Relaxed surfaces of V3AsC (Cmcm)

Miller indices refer to the conventional cell with roughly a = 3.1 Å, b = 10.1 Å, c = 7.6 Å. A slab's termination, or an adsorbate's site, needn't be the most stable one. Unless it was free, the lattice is the bulk crystal's, which may come from another functional.

A (130) slab (10 As, 10 C and 30 V atoms), relaxed in r2SCAN:
50
Lattice="6.8687 0 0 0 7.6336 0 0 0 24.7281" pbc="T T F"
As 1.924 5.725 7.132
C 4.751 0.053 7.768
As 0.79 1.908 7.788
C 4.751 3.764 7.768
V 6.709 4.241 7.802
V 4.413 5.725 7.828
V 6.709 7.209 7.802
V 2.807 0.438 8.135
V 2.807 3.378 8.135
V 5.207 1.908 8.279
V 2.193 5.725 9.65
As 6.582 5.725 9.652
V 4.583 4.207 9.91
V 4.583 7.244 9.91
C 2.566 3.82 10.071
C 2.566 7.631 10.071
V 0.579 0.426 10.237
V 0.579 3.391 10.237
V 2.958 1.908 10.391
As 5.489 1.908 10.66
As 4.48 5.725 11.889
V 0.111 5.725 12.05
V 2.43 4.213 12.058
V 2.43 7.238 12.058
C 0.449 0 12.364
C 0.449 3.817 12.364
V 5.336 0.396 12.671
V 0.786 1.908 12.678
V 5.336 3.421 12.671
As 3.286 1.908 12.839
As 2.277 5.725 14.068
V 4.808 5.725 14.337
V 0.318 4.242 14.491
V 0.318 7.208 14.491
C 5.2 0.003 14.657
C 5.2 3.814 14.657
V 3.183 0.39 14.818
V 3.183 3.427 14.818
As 1.184 1.908 15.076
V 5.573 1.908 15.078
V 2.559 5.725 16.449
V 4.959 4.255 16.593
V 4.959 7.195 16.593
V 1.057 0.424 16.927
V 3.353 1.908 16.9
V 1.057 3.393 16.927
As 0.107 5.725 16.94
C 3.015 3.87 16.96
C 3.015 7.581 16.96
As 5.842 1.908 17.597

A (010) slab (12 As, 12 C and 36 V atoms), relaxed in r2SCAN with the first 24 atoms held:
60
Lattice="6.2608 0 0 0 7.6336 0 0 0 29.599" pbc="T T F"
As 1.565 5.725 12.293
As 4.696 5.725 12.293
As 0 1.908 12.458
As 3.13 1.908 12.458
V 0 4.214 13.611
V 3.13 4.214 13.611
V 0 7.236 13.611
V 3.13 7.236 13.611
V 1.565 1.908 14.428
V 4.696 1.908 14.428
C 1.565 0 14.882
C 4.696 0 14.882
C 1.565 3.817 14.882
C 4.696 3.817 14.882
V 1.565 5.725 15.336
V 4.696 5.725 15.336
V 0 0.397 16.153
V 3.13 0.397 16.153
V 0 3.42 16.153
V 3.13 3.42 16.153
As 0 5.725 17.306
As 3.13 5.725 17.306
As 1.565 1.908 17.471
As 4.696 1.908 17.471
As 0 5.725 7.435
As 1.547 1.908 7.5
As 4.714 1.908 7.5
V 1.512 4.158 8.649
V 1.512 7.292 8.649
V 4.748 4.159 8.65
V 4.748 7.292 8.65
V 3.13 1.908 9.449
V 0 1.908 9.492
C 3.13 3.838 9.813
C 3.13 7.612 9.813
C 0.001 0.001 9.886
C 0.001 3.816 9.886
V 3.13 5.725 10.326
V 0 5.725 10.35
V 1.578 0.38 11.154
V 4.683 0.378 11.153
V 1.578 3.437 11.154
V 4.683 3.439 11.153
V 1.565 4.208 18.668
V 4.695 4.211 18.652
V 1.565 7.242 18.668
V 4.695 7.239 18.652
V 0.016 1.908 19.401
V 3.115 1.908 19.402
C 3.163 0.019 19.957
C 6.229 0.019 19.957
C 3.163 3.798 19.957
C 6.229 3.797 19.957
V 3.161 5.725 20.312
V 6.231 5.725 20.311
V 1.566 0.332 21.073
V 4.696 0.725 21.082
V 4.696 3.092 21.082
V 1.566 3.485 21.073
As 1.565 5.725 22.243
